Crystal record: Ti2W5 (R-3m)

The starting structure is a guess, made by putting other elements into another crystal's structure, and relaxing or resizing it with learned potentials.

Method
Our DFT code relaxed the cell in r2SCAN, with our DFT code's soft PAW datasets, plane waves to 500 eV, Gaussian smearing of 0.1 eV. A copy was also relaxed with PBEsol (our DFT code).

Computing times, on virtual CPUs of a shared AMD EPYC server
Method | k-points | One run
r2SCAN (our DFT code) | 11×11×11 | 98 s on 1 CPU
PBEsol (our DFT code) | 11×11×11 | 52 s on 1 CPU
OFR2 (VASP) | 11×11×11 | not given
r2SCAN+SOC (our DFT code) | 11×11×11 | 2.4 min on 2 CPUs
HSE06 (our DFT code) | 9×9×9 | 59 s on 12 CPUs
HISS (our DFT code) | 9×9×9 | 67 s on 12 CPUs
PBEsol+DMFT (w2dynamics) | 10×10×10 | not given
One run is the wall time to compute the 7-atom cell from scratch, at fixed geometry with those k-points, plus any analysis of its bands, orbitals and charges, which differs between methods. DMFT's k-points and times are for primitive cells, which can have fewer atoms, and one run covers its bands and all the iterations of its loop.

The resistivity is only the part that phonons cause in a perfect, ordered crystal, by the Boltzmann equation with harmonic phonons and no thermal expansion. In tests, half of 74 compounds measured 1.1 to 2 times r2SCAN's value, or 1.2 to 2.1 times PBEsol's, in part from their defects. A quarter measured more, carbides often several times as much, and a few about a third less than was computed. Spin-orbit coupling is left out, and can matter with W: in tests with Ta, W, Re, Ir and Pt, leaving it out put the resistivity 4 to 36% low. The mean over directions is the inverse of the mean conductivity, and is near a polycrystal's value.

Properties
Formation energy (eV/atom): r2SCAN gives −0.065, PBEsol gives −0.089
Volume per atom (Å³): r2SCAN gives 15.84, PBEsol gives 15.55
Resistivity from phonons at 300 K (mean over directions), in μΩ cm: r2SCAN gives 12.88, PBEsol gives 11.32
Bulk modulus (GPa): PBEsol gives 254

It has no band gap in r2SCAN, and the states at the Fermi level are mainly W d and Ti d. It has none in HSE06 or HISS either. Dynamical mean-field theory (PBEsol+DMFT in w2dynamics; U = 3.7 eV and J = 0.57 eV on Ti d) describes the paramagnet at 600 K. Such results depend on U and J. The paramagnet is a Fermi liquid. It has a mass enhancement of 1.1 and no large unscreened d moment.

Stability
At 0 K, r2SCAN finds no imaginary vibration in a supercell of 448 atoms.

Structure
The crystal is trigonal (R-3m). Its primitive cell in extended XYZ format, in Å:
7
Lattice="-4.4803 0 0 2.2401 -3.88 0 2.2401 1.2933 6.3772" pbc="T T T"
Ti -2.24 -1.293 1.782
Ti 2.24 -1.293 4.596
W 0 0 0
W 0 0 2.786
W 0 -2.587 3.591
W 0 0 5.445
W 0 -2.587 0.932